Relaxed structures from a DFT study of interstitial H near the interface of Si3N4 on the polar faces of GaN

They can include metastable forms and reference structures, such as a clean host or a free molecule. Learned potentials proposed many of the starting structures, and made any amorphous part.

A periodic cell (Ga75H22N146Si50, charge -1), relaxed in HSE06:
293
Lattice="11.4786 0 0 -0.4415 11.4701 0 -0.2932 -0.2245 23.9293" pbc="T T T"
H 7.278 10.427 0.083
N -0.007 6.619 0.537
N 9.143 4.396 0.718
N 9.973 1.288 0.813
N 3.784 2.712 0.822
N 0.733 3.535 0.825
N 6.084 4.982 0.762
N 4.251 11.091 0.782
N 1.608 0.457 0.94
N 6.916 1.988 0.895
N 3.009 5.779 0.9
N 8.259 7.368 0.935
N 5.211 8.084 0.908
N 2.104 8.872 0.855
N 10.461 9.667 0.854
N 7.359 10.418 1.085
Ga 10.092 7.842 1.349
Ga 8.625 2.539 1.414
Ga 5.612 3.191 1.431
Ga 10.924 4.858 1.407
Ga 7.806 5.573 1.449
Ga 4.711 6.264 1.413
Ga 1.731 7.035 1.368
Ga 0.776 10.194 1.423
Ga 6.462 0.284 1.488
Ga 3.321 0.908 1.46
Ga 0.324 1.696 1.461
Ga 2.529 4.076 1.454
Ga 3.863 9.345 1.502
Ga 9.154 10.971 1.49
Ga 6.947 8.621 1.566
N 10.929 4.829 3.343
N 10.069 7.846 3.325
N 6.484 0.2 3.447
N 3.434 0.953 3.421
N 0.306 1.752 3.421
N 8.723 2.528 3.393
N 5.594 3.275 3.398
N 2.524 4.002 3.411
N 7.833 5.559 3.383
N 4.777 6.322 3.391
N 1.651 7.093 3.362
N 3.866 9.368 3.425
N 0.769 10.123 3.401
N 9.17 10.929 3.426
N 6.958 8.617 3.479
Ga 1.644 0.453 4.01
Ga 6.941 2.005 4.006
Ga 3.849 2.74 4.046
Ga 0.765 3.523 4.028
Ga 9.171 4.294 4.018
Ga 6.064 5.039 4.03
Ga 2.986 5.806 3.975
Ga -0.091 6.599 4.019
Ga 8.311 7.341 4.021
Ga 2.082 8.861 4.035
Ga 10.496 9.633 4.024
Ga 10.038 1.251 4.056
Ga 5.188 8.085 4.064
Ga 7.394 10.423 4.058
Ga 4.295 11.16 4.077
N 2.994 5.804 5.949
N 1.658 0.456 5.986
N 10.059 1.227 6.01
N 6.964 1.988 5.973
N 3.866 2.743 5.997
N 0.78 3.517 5.981
N 9.187 4.288 5.966
N 6.087 5.036 5.974
N -0.095 6.582 5.971
N 8.314 7.348 5.967
N 5.197 8.095 6.001
N 2.102 8.873 5.985
N 10.502 9.642 5.976
N 7.415 10.412 6.002
N 4.307 11.159 6.02
Ga 6.521 0.208 6.625
Ga 3.415 0.965 6.641
Ga 0.354 1.734 6.644
Ga 8.727 2.502 6.606
Ga 5.636 3.25 6.609
Ga 2.549 4.028 6.614
Ga 10.954 4.794 6.611
Ga 7.853 5.561 6.579
Ga 4.753 6.3 6.605
Ga 1.685 7.082 6.596
Ga 10.075 7.871 6.618
Ga 6.973 8.62 6.594
Ga 3.866 9.369 6.623
Ga 0.784 10.149 6.64
Ga 9.185 10.908 6.634
N 7.861 5.567 8.512
N 1.702 7.082 8.538
N 6.982 8.621 8.534
N 6.527 0.191 8.581
N 3.429 0.964 8.593
N 0.375 1.728 8.613
N 8.738 2.5 8.556
N 5.645 3.239 8.556
N 2.562 4.018 8.569
N 10.977 4.79 8.558
N 4.772 6.287 8.551
N 10.093 7.898 8.565
N 3.878 9.353 8.56
N 0.802 10.144 8.607
N 9.198 10.904 8.59
Ga 9.189 4.304 9.135
Ga -0.066 6.598 9.149
Ga 8.32 7.351 9.135
Ga 5.22 8.079 9.148
Ga 10.07 1.227 9.2
Ga 6.972 1.978 9.194
Ga 3.88 2.748 9.228
Ga 6.112 5.017 9.167
Ga 3 5.799 9.205
Ga 2.122 8.851 9.225
Ga 7.427 10.393 9.199
Ga 4.3 11.136 9.192
Ga 1.691 0.438 9.296
Ga 0.82 3.514 9.252
Ga 10.532 9.675 9.297
N 8.345 7.37 11.044
N 10.057 1.24 11.134
N 9.197 4.343 11.053
N 6.142 4.977 11.112
N 3.008 5.799 11.146
N -0.059 6.629 11.064
N 5.249 8.042 11.079
N 4.274 11.082 11.124
N 6.985 1.956 11.152
N 3.891 2.75 11.177
N 0.83 3.527 11.244
N 2.151 8.818 11.172
N 7.426 10.388 11.16
N 1.711 0.42 11.27
N 10.553 9.736 11.323
Ga 6.474 0.151 11.718
Ga 8.765 2.565 11.682
Ga 10.959 4.862 11.658
Ga 7.87 5.618 11.73
Ga 4.8 6.249 11.707
Ga 10.093 7.889 11.739
Ga 7.002 8.581 11.709
Ga 0.346 1.709 11.847
Ga 5.663 3.209 11.776
Ga 1.676 7.043 11.819
Ga 3.932 9.27 11.759
Ga 3.484 0.954 11.874
Ga 2.61 4.05 11.928
Ga 9.125 10.997 11.871
Ga 0.939 10.089 12.004
H 3.737 1.104 13.445
H 0.191 1.533 13.388
N 8.928 2.957 13.523
N 6.13 0.006 13.55
N 10.809 5.183 13.587
N 8.101 5.767 13.641
N 5.051 6.091 13.59
N 10.015 7.798 13.63
N 7.011 8.272 13.592
N 1.418 7.104 13.739
N 4.094 8.651 13.735
N 2.985 4.285 13.792
N 9.045 -0.017 13.904
N 5.61 3.12 13.859
N 1.646 9.778 13.908
H 0.002 4.524 14.007
H 6.584 3.372 14.057
Si 9.168 4.561 14.081
H 4.284 9.584 14.127
Si 8.422 7.407 14.16
Si 5.53 7.595 14.195
Si 4.592 4.64 14.345
Si -0.201 6.82 14.268
H 0.517 2.676 14.438
H 9.358 10.964 14.443
Si 2.423 8.3 14.475
Si 5.655 1.334 14.59
Si 6.99 11.166 14.613
Si 8.868 1.71 14.671
N 0.613 3.402 15.149
Si 0.981 10.567 15.195
N 7.306 1.364 15.272
Si 2.228 3.923 15.274
N 1.606 0.78 15.41
N 10.748 10.605 15.533
N 9.239 4.296 15.743
N 10.175 1.829 15.787
N 3.429 2.753 15.825
N 4.707 0.475 15.892
N 5.727 7.646 15.899
N 8.49 7.841 15.859
N 6.629 10.17 15.923
N -0.362 6.776 16.008
Si -0.038 0.773 16.12
N 4.761 4.841 16.063
Si 3.07 1.184 16.232
Si 10.663 3.442 16.156
N 2.845 8.015 16.16
H 9.09 5.086 16.355
N 2.003 5.256 16.412
Si 7.067 8.584 16.448
N 1.321 10.002 16.838
Si 9.835 7.578 16.901
Si 4.414 7.934 16.898
Si 5.314 10.87 16.92
Si 4.613 3.348 16.951
H 6.501 2.052 17.071
Si 3.51 5.401 17.191
Si 0.535 5.758 17.153
Si -0.349 10.177 17.194
N 4.269 9.586 17.485
N -0.358 4.228 17.579
Si 2.538 9.16 17.586
N 5.761 2.369 17.7
N -0.118 0.316 17.794
H 6.849 6.034 17.826
N 2.608 1.375 17.863
N 10.32 8.922 17.895
N 9.432 6.421 18.09
N 4.126 6.697 18.096
N 6.849 0.119 18.175
N 3.6 4.012 18.18
N 7.088 8.771 18.157
H 2.087 0.632 18.3
N 0.625 6.762 18.582
H 8.655 2.217 18.728
Si 7.956 5.993 18.795
N 9.655 2.249 18.876
Si 2.793 2.728 18.889
Si 7.402 10.373 18.886
Si 10.082 3.915 18.987
Si 10.395 0.731 19.157
Si 5.891 1.288 19.16
N 2.197 8.843 19.307
N 8.39 4.441 19.361
Si 10.593 6.527 19.39
N 9.019 10.719 19.384
Si 10.192 9.341 19.645
Si 6.538 8.131 19.723
Si 4.308 6.28 19.823
N 1.484 3.1 19.936
Si 1.626 7.294 19.925
N 5.058 -0.126 19.977
N 4 2.203 19.991
N 10.975 4.963 20.046
N 5.455 4.89 20.19
N 7.504 6.84 20.242
N 2.595 5.888 20.266
N 9.883 7.791 20.31
N 4.931 7.921 20.274
N 6.715 9.741 20.346
N 2.244 0.332 20.424
N 6.477 2.47 20.379
Si 7.144 4.055 20.45
N 0.022 9.859 20.536
Si 1.682 10.078 20.538
Si 1.183 4.679 20.601
N 11.172 0.97 20.664
Si 3.847 0.677 20.787
Si 4.953 3.334 20.75
Si 4.788 9.702 20.816
H -0.1 -0.03 20.919
Si 1.232 1.634 20.891
N 0.687 7.321 21.54
Si 8.701 7.334 21.466
H 0.167 8.203 21.484
N 3.132 9.879 21.662
Si 7.257 10.011 21.983
N 7.351 4.285 22.199
N 8.36 0.177 22.327
H 7.549 0.796 22.28
N 0.75 4.76 22.312
N 9.546 5.947 22.342
N 4.493 3.603 22.388
N 8.168 8.643 22.388
N 5.515 10.078 22.428
N 4.104 0.925 22.468
N 1.669 2.245 22.476
N 10.094 2.874 22.615
H 5.458 6.097 22.559
Si -0.178 6.183 22.622
H 10.949 0.259 22.845
Si 9.748 1.089 22.937
Si 8.959 4.314 22.863
Si 5.76 4.702 22.932
Si 3.4 2.372 23.024
Si 0.352 3.257 23.015
Si 4.035 10.795 22.951
H 4.965 7.928 23.821
H 1.861 8.66 23.763
H 10.087 9.473 23.765
H 7.922 7.341 23.855

A periodic cell (Ga150H43N292Si100, charge +1), relaxed in HSE06:
585
Lattice="11.0371 11.4701 0 -11.9201 11.4701 0 -0.2932 -0.2245 23.9293" pbc="T T T"
H -4.22 10.293 0.019
H 7.232 10.303 0.021
N -1.759 12.703 0.444
N 9.733 12.696 0.443
N 0.032 6.628 0.537
N -0.411 18.105 0.536
N -2.295 4.407 0.683
N -2.736 15.878 0.682
N 0.758 3.57 0.833
N 2.167 8.859 0.835
N -0.938 9.637 0.787
N -7.179 11.089 0.774
N 4.305 11.09 0.775
N -4.926 13.437 0.81
N 6.55 13.435 0.811
N -8.084 14.185 0.834
N 3.398 14.186 0.835
N 0.322 15.039 0.832
N -5.788 16.455 0.758
N 5.69 16.452 0.759
N 1.729 20.333 0.825
N -1.381 21.112 0.78
N 3.057 5.779 0.876
N -3.171 7.358 0.925
N -6.21 8.079 0.895
N 5.264 8.081 0.897
N -10.232 11.916 0.865
N 1.245 11.905 0.857
N 2.617 17.249 0.879
N -3.617 18.832 0.924
N -4.056 10.401 1.007
N 7.414 10.403 1.007
Ga -3.175 13.971 1.249
Ga -1.343 7.845 1.349
Ga -2.241 10.974 1.319
Ga 9.217 10.971 1.32
Ga 8.283 13.981 1.256
Ga -1.791 19.301 1.347
Ga 0.335 1.747 1.404
Ga -0.533 4.893 1.414
Ga 4.754 6.267 1.415
Ga 1.782 7.035 1.365
Ga 0.842 10.185 1.393
Ga -5.371 11.741 1.449
Ga -0.036 13.153 1.36
Ga 5.246 14.645 1.406
Ga -6.214 14.655 1.409
Ga -0.968 16.343 1.413
Ga 4.314 17.729 1.416
Ga 1.338 18.491 1.365
Ga 0.384 21.586 1.418
Ga 2.583 4.096 1.469
Ga -3.636 5.565 1.455
Ga -7.55 9.331 1.494
Ga 3.916 9.342 1.494
Ga 6.082 11.742 1.45
Ga -8.461 12.397 1.488
Ga 2.934 12.374 1.452
Ga 2.141 15.553 1.463
Ga -4.072 17.034 1.455
Ga -4.474 8.614 1.562
Ga 6.995 8.616 1.562
N 0.364 1.733 3.334
N -2.676 2.506 3.268
N -0.51 4.831 3.334
N 1.691 7.09 3.35
N -1.372 7.846 3.311
N -2.26 10.94 3.298
N 9.221 10.941 3.295
N -0.087 13.215 3.336
N -3.124 13.977 3.267
N -0.953 16.306 3.334
N 1.248 18.569 3.348
N -1.811 19.323 3.308
N 0.377 21.616 3.346
N 2.569 4 3.406
N -3.603 5.551 3.376
N 4.816 6.317 3.384
N -7.57 9.367 3.408
N 3.91 9.365 3.412
N 0.814 10.124 3.365
N -5.39 11.667 3.398
N 6.092 11.667 3.401
N -8.457 12.415 3.401
N 3.035 12.42 3.403
N -6.269 14.731 3.366
N 5.213 14.733 3.366
N 2.128 15.475 3.405
N -4.044 17.022 3.375
N 4.374 17.79 3.384
N -4.476 8.614 3.464
N 7.003 8.614 3.463
Ga 0.804 3.521 4.006
Ga -2.269 4.272 3.984
Ga 3.025 5.812 3.983
Ga -0.052 6.604 4.018
Ga -3.126 7.336 4.018
Ga 2.122 8.864 4.023
Ga -0.948 9.648 3.978
Ga -4.02 10.428 4.01
Ga 7.451 10.427 4.011
Ga -10.237 11.926 4.027
Ga 1.241 11.923 3.985
Ga -1.827 12.709 3.993
Ga 9.641 12.705 4
Ga -4.905 13.468 3.958
Ga 6.568 13.468 3.958
Ga -8.017 14.215 4.035
Ga 3.459 14.206 4.028
Ga 0.362 14.981 3.998
Ga -2.708 15.739 3.981
Ga -5.816 16.503 4.021
Ga 5.661 16.501 4.021
Ga 2.583 17.278 3.98
Ga -0.494 18.071 4.017
Ga -3.569 18.806 4.018
Ga 1.686 20.331 4.025
Ga -1.397 21.118 3.979
Ga -6.246 8.081 4.06
Ga 5.228 8.085 4.059
Ga -7.128 11.152 4.063
Ga 4.342 11.159 4.058
N -2.263 4.275 5.931
N 3.022 5.803 5.945
N -0.951 9.646 5.936
N -4.914 13.457 5.927
N 6.568 13.457 5.928
N -2.705 15.746 5.93
N 2.58 17.278 5.943
N -1.387 21.12 5.931
N -1.383 1.224 5.954
N 0.808 3.508 5.952
N -5.363 5.033 5.96
N -0.066 6.581 5.961
N -3.136 7.344 5.957
N -6.253 8.097 5.99
N 5.228 8.095 5.991
N -9.351 8.88 5.965
N 2.131 8.874 5.969
N -4.026 10.414 5.958
N 7.457 10.414 5.958
N -7.138 11.161 5.997
N 4.344 11.159 5.999
N -10.232 11.928 5.97
N 1.247 11.927 5.958
N -1.828 12.694 5.954
N -8.019 14.21 5.976
N 3.461 14.214 5.976
N 0.367 14.982 5.951
N -5.805 16.502 5.96
N -0.507 18.054 5.96
N -3.575 18.815 5.956
Ga 0.376 1.735 6.635
Ga -2.718 2.494 6.588
Ga 2.577 4.025 6.603
Ga -0.501 4.79 6.594
Ga -3.595 5.553 6.566
Ga 4.784 6.3 6.601
Ga 1.712 7.085 6.595
Ga -1.376 7.878 6.603
Ga -4.474 8.625 6.579
Ga 7.004 8.624 6.579
Ga -7.584 9.37 6.615
Ga 3.895 9.371 6.614
Ga -10.671 10.147 6.632
Ga 0.809 10.151 6.62
Ga -2.262 10.911 6.611
Ga 9.215 10.911 6.614
Ga -5.358 11.68 6.601
Ga 6.118 11.679 6.601
Ga -8.469 12.437 6.633
Ga 3.005 12.436 6.621
Ga -0.061 13.202 6.622
Ga -3.156 13.963 6.585
Ga -6.244 14.714 6.594
Ga 5.232 14.714 6.592
Ga 2.135 15.494 6.598
Ga -0.941 16.258 6.591
Ga -4.035 17.023 6.565
Ga 4.342 17.769 6.6
Ga 1.27 18.554 6.594
Ga -1.817 19.347 6.603
N -2.719 2.496 8.537
N -0.486 4.789 8.542
N -3.599 5.564 8.501
N -6.691 6.288 8.545
N 4.788 6.287 8.546
N 1.717 7.086 8.535
N -4.483 8.627 8.521
N 6.997 8.627 8.521
N -3.163 13.967 8.536
N -6.254 14.706 8.542
N 5.226 14.707 8.541
N -0.929 16.262 8.541
N -4.04 17.035 8.5
N 1.275 18.559 8.533
N -1.811 19.375 8.549
N 0.389 1.728 8.598
N 2.577 4.017 8.557
N -1.37 7.902 8.551
N -7.587 9.356 8.55
N 3.892 9.355 8.551
N -10.663 10.148 8.593
N 0.816 10.147 8.589
N -2.265 10.908 8.57
N 9.215 10.908 8.57
N -5.373 11.664 8.56
N 6.108 11.664 8.56
N -8.474 12.435 8.58
N 3.005 12.436 8.575
N -0.053 13.198 8.593
N 2.136 15.49 8.555
Ga -2.274 4.3 9.131
Ga -0.054 6.6 9.141
Ga -3.145 7.353 9.123
Ga -6.244 8.08 9.143
Ga 5.234 8.081 9.143
Ga -2.715 15.77 9.129
Ga -0.496 18.07 9.14
Ga -3.586 18.824 9.123
Ga -1.394 1.227 9.198
Ga 0.834 3.515 9.244
Ga -5.351 5.016 9.158
Ga 3.014 5.8 9.201
Ga -9.344 8.857 9.225
Ga 2.133 8.858 9.222
Ga -4.035 10.396 9.191
Ga 7.442 10.396 9.191
Ga -7.158 11.139 9.181
Ga 4.319 11.14 9.177
Ga -1.834 12.698 9.193
Ga -4.927 13.449 9.189
Ga 6.551 13.449 9.189
Ga -8.022 14.221 9.22
Ga 3.456 14.22 9.215
Ga 0.393 14.984 9.239
Ga -5.792 16.487 9.159
Ga 2.572 17.269 9.2
Ga -0.933 9.678 9.284
Ga -10.213 11.911 9.287
Ga 1.265 11.911 9.279
Ga -1.376 21.148 9.289
N -3.134 7.374 11.037
N -3.576 18.844 11.036
N -1.415 1.24 11.135
N -2.279 4.337 11.053
N -5.336 4.98 11.108
N 3.006 5.8 11.146
N -0.06 6.631 11.059
N -6.232 8.042 11.078
N 5.247 8.042 11.078
N -7.198 11.088 11.114
N 4.281 11.088 11.113
N -1.857 12.711 11.132
N -2.72 15.807 11.052
N -5.778 16.45 11.108
N 2.564 17.272 11.145
N -0.501 18.103 11.058
N 0.83 3.527 11.237
N -9.333 8.83 11.179
N 2.145 8.83 11.178
N -4.05 10.391 11.159
N 7.43 10.391 11.159
N -4.927 13.429 11.155
N 6.552 13.429 11.155
N -8.023 14.225 11.172
N 3.455 14.225 11.169
N 0.388 14.998 11.233
N -0.925 9.739 11.317
N -10.202 11.894 11.262
N 1.276 11.894 11.258
N -1.367 21.209 11.318
Ga -2.705 2.562 11.699
Ga -0.517 4.865 11.655
Ga -3.606 5.619 11.716
Ga -6.68 6.246 11.708
Ga 4.799 6.246 11.709
Ga -1.388 7.893 11.734
Ga -4.48 8.582 11.706
Ga 6.998 8.582 11.706
Ga -7.547 9.276 11.75
Ga 3.931 9.276 11.749
Ga -5.443 11.625 11.719
Ga 6.035 11.625 11.718
Ga -3.145 14.032 11.698
Ga -0.959 16.335 11.652
Ga -4.047 17.089 11.716
Ga -1.83 19.363 11.734
Ga 0.354 1.71 11.848
Ga 1.674 7.05 11.818
Ga -0.088 13.181 11.843
Ga -6.253 14.684 11.776
Ga 5.225 14.684 11.775
Ga 1.233 18.519 11.818
Ga 2.606 4.051 11.925
Ga -2.35 10.999 11.863
Ga 9.127 10.999 11.866
Ga -8.428 12.429 11.863
Ga 3.048 12.429 11.858
Ga 2.164 15.52 11.922
Ga -10.55 10.102 12.008
Ga 0.929 10.102 12.006
H 0.214 1.516 13.391
H -8.178 12.581 13.446
H 3.3 12.579 13.443
H -0.23 12.989 13.387
N -2.974 14.416 13.55
N -2.531 2.945 13.55
N -0.68 5.191 13.588
N -3.393 5.766 13.632
N -6.462 6.087 13.603
N 5.016 6.087 13.604
N -1.485 7.808 13.631
N -4.497 8.268 13.596
N 6.981 8.268 13.596
N -5.813 11.478 13.553
N 5.667 11.478 13.553
N -1.122 16.663 13.586
N -3.835 17.237 13.631
N -1.928 19.279 13.631
N 1.397 7.125 13.741
N -7.422 8.668 13.742
N 4.056 8.668 13.743
N 0.955 18.597 13.74
N 2.95 4.27 13.803
N 2.508 15.742 13.8
N -2.894 11.466 13.939
N 8.585 11.464 13.939
N -6.344 14.593 13.874
N 5.135 14.593 13.873
H -0.014 4.529 14.011
N -9.912 9.81 13.96
N 1.565 9.809 13.96
H -0.456 16 14.008
Si -2.322 4.566 14.079
H -7.214 9.601 14.126
H 4.264 9.601 14.126
H -5.375 14.846 14.093
H 6.104 14.847 14.091
Si -2.764 16.036 14.078
Si -3.079 7.406 14.151
Si -5.984 7.596 14.194
Si 5.493 7.596 14.194
Si -3.522 18.876 14.15
Si -0.221 6.829 14.265
Si -0.664 18.299 14.264
Si -7.368 16.107 14.362
Si 4.111 16.107 14.36
H 0.455 2.654 14.463
Si 2.381 8.332 14.482
H -2.156 10.971 14.488
H 9.323 10.97 14.487
H 0.015 14.121 14.465
Si 1.94 19.802 14.48
Si -4.517 11.177 14.623
Si 6.961 11.176 14.623
Si -6.31 12.803 14.586
Si 5.168 12.802 14.586
Si -3.078 13.183 14.715
Si 8.4 13.182 14.714
N 0.557 3.393 15.161
N 0.116 14.864 15.158
Si 2.179 3.904 15.274
Si -10.577 10.593 15.255
Si 0.899 10.592 15.255
N -4.658 12.84 15.29
N 6.821 12.84 15.289
Si 1.737 15.376 15.272
N -10.392 12.269 15.514
N 1.084 12.268 15.511
N -2.269 4.319 15.745
N -0.803 10.642 15.679
N -2.711 15.789 15.744
N -1.242 22.114 15.677
N 2.927 14.207 15.849
N -1.373 1.832 15.909
N -5.785 7.641 15.905
N 5.691 7.64 15.906
N -3.011 7.848 15.858
N -4.889 10.169 15.927
N 6.589 10.168 15.927
N -7.258 11.932 15.907
N 4.219 11.932 15.904
N -1.814 13.302 15.91
N -8.551 14.207 15.852
N -3.455 19.318 15.857
N -0.391 6.777 16.015
N -0.834 18.249 16.014
N -7.218 16.295 16.094
N 4.26 16.296 16.092
Si -0.861 3.455 16.172
N -8.672 8.037 16.17
N 2.804 8.035 16.172
Si -1.302 14.926 16.172
Si -0.094 0.801 16.279
Si -0.536 12.269 16.282
Si -8.893 12.644 16.283
Si 2.583 12.645 16.28
H -2.432 5.106 16.357
N 1.95 5.245 16.409
Si -4.441 8.581 16.436
Si 7.035 8.581 16.436
H -2.874 16.575 16.356
N 1.507 16.72 16.405
Si -1.673 7.576 16.897
Si -7.1 7.923 16.9
Si 4.376 7.923 16.9
N -10.19 10.022 16.896
N 1.289 10.021 16.895
Si -6.205 10.86 16.916
Si 5.272 10.861 16.916
Si -2.117 19.044 16.895
Si -7.386 14.804 16.986
Si 4.092 14.805 16.985
H -5.512 13.508 17.065
H 5.97 13.514 17.066
Si 3.444 5.387 17.207
Si 0.492 5.744 17.154
Si 3.002 16.858 17.205
Si 0.05 17.215 17.153
Si -0.362 10.191 17.297
Si -0.804 21.661 17.295
N -7.232 9.573 17.524
N 4.246 9.572 17.523
N -0.41 4.206 17.616
Si -8.965 9.158 17.592
Si 2.512 9.159 17.597
N -0.852 15.679 17.614
N -6.234 13.815 17.723
N 5.245 13.818 17.72
H -4.669 6.046 17.845
H -5.113 17.516 17.85
N -1.174 8.907 17.938
N -9.325 12.82 17.932
N 2.15 12.821 17.926
N -1.619 20.378 17.933
N -0.141 0.309 18.002
N -0.584 11.777 18.004
N -2.077 6.425 18.091
N 4.062 6.693 18.103
N -2.521 17.897 18.091
N 3.621 18.164 18.102
N 3.503 3.997 18.211
N -4.394 8.763 18.152
N 7.082 8.761 18.152
N -5.073 11.582 18.175
N 6.402 11.584 18.174
N 3.059 15.469 18.206
H -9.884 12.083 18.331
H 1.601 12.082 18.335
N 0.604 6.739 18.588
N 0.161 18.213 18.586
H -3.165 13.605 18.652
H 8.294 13.612 18.686
Si -3.548 5.988 18.798
Si -3.99 17.458 18.8
Si -4.107 10.354 18.876
Si 7.364 10.354 18.874
Si -9.242 14.194 18.941
Si 2.235 14.193 18.939
Si -1.417 3.887 19.049
N -1.829 2.204 19.124
N -2.267 13.673 19.121
Si -1.855 15.355 19.051
Si -6.009 12.739 19.15
Si 5.46 12.742 19.151
N -3.122 4.423 19.342
N -9.365 8.839 19.329
N 2.111 8.841 19.334
N -3.563 15.893 19.342
Si -1.119 0.677 19.407
Si -0.91 6.509 19.375
Si -1.552 12.15 19.419
Si -1.352 17.977 19.373
N -2.499 10.666 19.5
N 8.976 10.667 19.495
Si -1.366 9.292 19.637
Si -1.814 20.76 19.63
Si -4.974 8.119 19.715
Si 6.502 8.119 19.715
Si 4.276 6.274 19.822
Si 3.835 17.742 19.82
Si 1.604 7.261 19.933
Si 1.163 18.729 19.931
N 1.305 3.028 19.975
N -6.939 11.401 19.959
N 4.54 11.396 19.955
N 0.864 14.496 19.968
N -0.547 4.973 20.078
N -8.117 13.76 20.141
N 3.379 13.755 20.119
N -0.987 16.444 20.077
N -3.979 6.856 20.249
N -6.493 16.37 20.182
N 4.987 16.369 20.179
N 2.563 5.854 20.27
N -1.579 7.769 20.319
N -6.581 7.922 20.269
N 4.896 7.92 20.271
N -4.838 9.749 20.315
N 6.642 9.747 20.316
N 2.124 17.327 20.27
N -4.421 18.327 20.251
N -2.022 19.239 20.317
Si -4.37 4.043 20.435
N -5.526 13.945 20.364
N 5.959 13.946 20.365
Si -4.808 15.511 20.436
N -9.784 11.781 20.509
N 1.701 11.784 20.505
Si 1.128 4.66 20.607
N -0.023 9.883 20.591
Si -9.759 10.053 20.561
Si 1.721 10.059 20.574
Si 0.687 16.123 20.61
N -0.467 21.355 20.578
Si -6.69 9.732 20.794
Si 4.784 9.735 20.799
Si -8.15 12.193 20.799
Si 3.334 12.195 20.799
Si -7.023 14.831 20.752
Si 4.456 14.828 20.756
Si 1.125 1.6 21.035
N -0.49 0.929 21.136
H -0.381 10.695 21.106
N -0.927 12.401 21.138
Si 0.693 13.067 21.052
H -0.826 22.176 21.079
Si -2.785 7.368 21.467
N 0.698 7.351 21.549
H 0.153 8.212 21.501
Si -3.226 18.84 21.466
N 0.256 18.832 21.548
H -0.298 19.685 21.491
N -8.338 9.885 21.666
N 3.144 9.882 21.668
Si -4.208 10.087 21.91
Si 7.263 10.085 21.913
N -4.117 4.3 22.174
N -3.546 11.743 22.152
N 7.927 11.747 22.157
N -4.556 15.767 22.174
N 0.78 4.815 22.322
N -3.277 8.736 22.322
N 8.209 8.742 22.324
N 0.334 16.297 22.321
N -1.931 6.02 22.361
N -5.942 10.143 22.4
N 5.535 10.143 22.401
N -7.4 15.098 22.415
N 4.076 15.098 22.413
N -2.375 17.494 22.361
Si -1.679 1.258 22.488
N -1.364 3.027 22.525
H -4.349 12.286 22.482
H 7.121 12.291 22.48
N -7.87 12.394 22.485
N 3.634 12.404 22.475
Si -2.109 12.723 22.502
N 1.235 13.768 22.537
N -1.798 14.499 22.524
N 1.652 2.252 22.561
H -5.993 6.116 22.562
H 5.485 6.116 22.56
Si -0.165 6.226 22.639
Si -0.609 17.7 22.636
Si -2.516 4.398 22.836
Si -2.949 15.862 22.835
Si -7.413 10.819 22.947
Si -6.129 16.191 22.935
Si 5.341 16.188 22.936
Si 0.365 3.345 23.036
Si 4.055 10.824 22.953
Si -8.483 13.879 23.038
Si 2.986 13.871 23.043
Si -0.061 14.819 23.039
H 1.931 8.639 23.744
H -1.299 9.399 23.697
H 1.489 20.093 23.734
H -1.759 20.857 23.691
H -3.516 7.297 23.846
H -6.46 7.904 23.806
H 5.011 7.913 23.809
H -10.48 11.778 23.781
H -3.961 18.767 23.844
